Relaxed point defects in In4TiS4 (P21/c)

Each is one defect in a periodic cell, named by the atoms that it adds and removes. Nearby atoms may have rearranged, and its site needn't be the most stable one. Unless it was free, the lattice is the bulk crystal's, which may come from another functional.

P in place of one S atom (In32PS31Ti8, charge -1), loosely relaxed in r2SCAN+rVV10:
72
Lattice="8.0931 -7.9998 -0.1432 8.0931 7.9998 -0.1432 4.1122 0 14.7656" pbc="T T T"
S 6.466 -4.982 0.379
S 13.603 -1.28 0.354
S 6.41 3.066 0.353
S 5.457 -1.289 0.487
In 10.949 -1.32 1.451
In 2.867 -1.44 1.596
Ti 5.91 -3.162 1.671
In 16.036 -0.064 1.721
In 8.928 2.921 1.714
Ti 5.892 4.858 1.675
In 8.918 -4.837 1.788
In 7.802 -0.254 1.798
In 12.392 1.672 1.885
In 4.106 1.711 2.03
S 12.114 -3.572 2.694
S 12.14 4.348 2.71
P 7.717 -2.719 3.087
S 7.659 5.24 3.068
S 14.579 1.3 3.997
S 6.523 1.342 4.081
S 10.192 0.466 4.348
S 2.022 0.435 4.504
In 9.787 -2.278 4.989
In 9.882 5.725 5.12
In 6.29 -4.009 5.217
In 6.254 3.899 5.34
In 5.204 -0.859 5.413
In 13.206 -0.917 5.365
Ti 16.341 0.866 5.382
Ti 8.291 0.905 5.462
In 11.227 -5.234 5.583
In 11.337 2.728 5.629
S 8.653 -5.271 6.705
S 15.835 -0.964 6.657
S 8.661 2.76 6.658
S 7.745 -0.898 6.758
S 12.562 0.933 7.727
S 11.666 -2.758 7.835
S 4.466 0.98 7.821
S 11.614 5.284 7.783
In 9.023 -2.665 8.817
In 9.039 5.328 8.9
Ti 12.038 -0.889 9.004
In 15.147 0.888 8.989
Ti 3.944 -0.848 9.086
In 7.047 0.925 9.08
In 14.035 4.098 9.097
In 14.053 -3.89 9.162
In 10.44 -5.696 9.342
In 10.415 2.259 9.347
S 18.275 -0.403 9.983
S 10.152 -0.438 10.133
S 13.809 -1.304 10.384
S 5.714 -1.286 10.456
S 12.606 2.691 11.44
S 12.635 -5.29 11.456
S 8.161 -4.434 11.769
S 8.159 3.581 11.812
In 16.03 -1.73 12.49
In 7.939 -1.735 12.567
In 12.414 0.082 12.703
Ti 14.405 -4.891 12.846
In 11.301 -3.109 12.838
In 4.322 0.06 12.765
Ti 14.393 3.119 12.795
In 11.281 4.885 12.832
In 17.416 1.318 12.904
In 9.331 1.319 13.043
S 14.801 1.256 13.975
S 13.876 4.955 14.049
S 13.879 -3.057 14.106
S 6.739 1.2 14.085

P in place of one S atom (In32PS31Ti8, charge +1), relaxed in r2SCAN+rVV10:
72
Lattice="8.0931 -7.9998 -0.1432 8.0931 7.9998 -0.1432 4.1122 0 14.7656" pbc="T T T"
S 6.396 -5.024 0.38
S 13.456 -1.381 0.433
S 6.424 3.014 0.382
S 5.331 -1.439 0.533
In 16.004 -0.077 1.42
In 10.895 -1.759 1.522
In 2.785 -1.487 1.634
Ti 5.688 -3.299 1.719
In 8.974 2.986 1.706
Ti 5.966 4.79 1.731
In 8.859 -4.85 1.759
In 12.135 1.43 1.782
In 7.976 -0.155 1.94
In 4.346 1.547 2.023
S 11.879 4.148 2.65
S 12.301 -3.807 2.855
S 7.777 5.206 3.069
P 7.396 -2.795 3.293
S 14.5 1.118 3.767
S 10.298 0.228 4.176
S 6.792 1.355 4.176
S 10.097 -7.224 4.263
In 6.209 -4.442 4.857
In 9.642 -2.33 5.029
In 10.119 6.09 5.028
Ti 16.263 0.985 5.228
In 5.598 -0.878 5.327
In 6.38 4.022 5.294
In 13.103 -0.939 5.418
Ti 8.667 1.012 5.449
In 11.172 -5.034 5.737
In 11.846 3.21 6.123
S 9.323 3.012 6.369
S 8.179 -5.075 6.537
S 15.969 -0.853 6.529
S 8.024 -0.765 6.768
S 12.587 1.061 7.577
S 11.654 -2.551 7.799
S 4.548 0.915 7.814
S 11.665 5.107 7.987
In 9.073 -2.634 8.886
In 15.217 0.976 8.866
In 8.968 5.463 8.861
Ti 11.993 -0.687 8.977
Ti 4.04 -0.889 9.078
In 7 0.982 9.125
In 10.565 -5.758 9.243
In 13.959 -3.753 9.167
In 14.177 4.026 9.374
In 10.101 2.386 9.509
S 18.374 -0.374 9.959
S 10.124 -0.398 10.175
S 13.756 -1.163 10.339
S 5.805 -1.178 10.486
S 12.532 -5.352 11.429
S 12.551 2.719 11.466
S 8.073 -4.479 11.823
S 8.106 3.532 11.819
In 15.965 -1.746 12.458
In 12.29 0.022 12.65
In 7.924 -1.764 12.677
Ti 14.316 -4.92 12.805
In 4.282 0.039 12.774
In 11.154 -3.186 12.882
In 17.351 1.262 12.903
Ti 14.316 3.059 12.872
In 11.214 4.878 12.866
In 9.223 1.273 13.103
S 13.786 -3.05 13.997
S 14.713 1.139 13.959
S 6.645 1.255 14.186
S 13.8 4.882 14.155

P in place of one S atom (In32PS31Ti8, atomic moments summing to 0.7 μB), relaxed in r2SCAN+rVV10:
72
Lattice="8.0931 -7.9998 -0.1432 8.0931 7.9998 -0.1432 4.1122 0 14.7656" pbc="T T T"
S 6.462 -4.985 0.365
S 13.596 -1.293 0.391
S 6.418 3.068 0.374
S 5.442 -1.302 0.511
In 10.932 -1.386 1.456
In 2.854 -1.458 1.609
Ti 5.892 -3.184 1.672
In 16.045 -0.074 1.673
In 8.959 2.976 1.692
Ti 5.903 4.846 1.714
In 8.927 -4.858 1.757
In 7.789 -0.206 1.805
In 12.363 1.616 1.808
In 4.117 1.684 2.004
S 12.118 -3.618 2.711
S 12.112 4.297 2.677
P 7.708 -2.737 3.113
S 7.669 5.214 3.122
S 14.555 1.237 3.938
S 6.528 1.262 4.133
S 10.282 0.525 4.335
S 2.052 0.527 4.493
In 6.261 -4.1 5.043
In 9.813 -2.237 5.002
In 9.958 5.824 5.15
Ti 16.341 0.93 5.33
In 6.26 3.865 5.33
In 13.246 -0.976 5.406
In 5.349 -0.949 5.51
Ti 8.374 0.955 5.452
In 11.216 -5.168 5.63
In 11.41 2.755 5.646
S 8.547 -5.131 6.582
S 15.905 -0.906 6.63
S 8.75 2.874 6.562
S 7.876 -0.865 6.765
S 12.507 0.927 7.69
S 4.441 0.913 7.77
S 11.594 5.224 7.849
S 11.629 -2.774 7.862
In 9 -2.683 8.862
In 9.002 5.334 8.907
Ti 12.008 -0.888 9.005
In 15.106 0.915 8.963
Ti 3.93 -0.876 9.1
In 6.992 0.945 9.079
In 14.028 4.087 9.142
In 14.033 -3.886 9.174
In 10.402 -5.74 9.309
In 10.353 2.248 9.353
S 18.259 -0.424 9.995
S 10.135 -0.45 10.157
S 13.801 -1.276 10.365
S 5.722 -1.251 10.461
S 12.596 -5.3 11.42
S 12.584 2.707 11.421
S 8.143 -4.438 11.767
S 8.132 3.575 11.801
In 16.007 -1.736 12.506
In 7.948 -1.723 12.585
In 12.39 0.089 12.686
Ti 14.367 -4.91 12.816
In 11.279 -3.115 12.831
In 4.298 0.053 12.773
Ti 14.368 3.128 12.789
In 17.394 1.32 12.892
In 11.245 4.896 12.859
In 9.321 1.338 13.051
S 14.774 1.265 13.969
S 13.859 -3.089 14.106
S 6.716 1.193 14.073
S 13.857 4.956 14.066
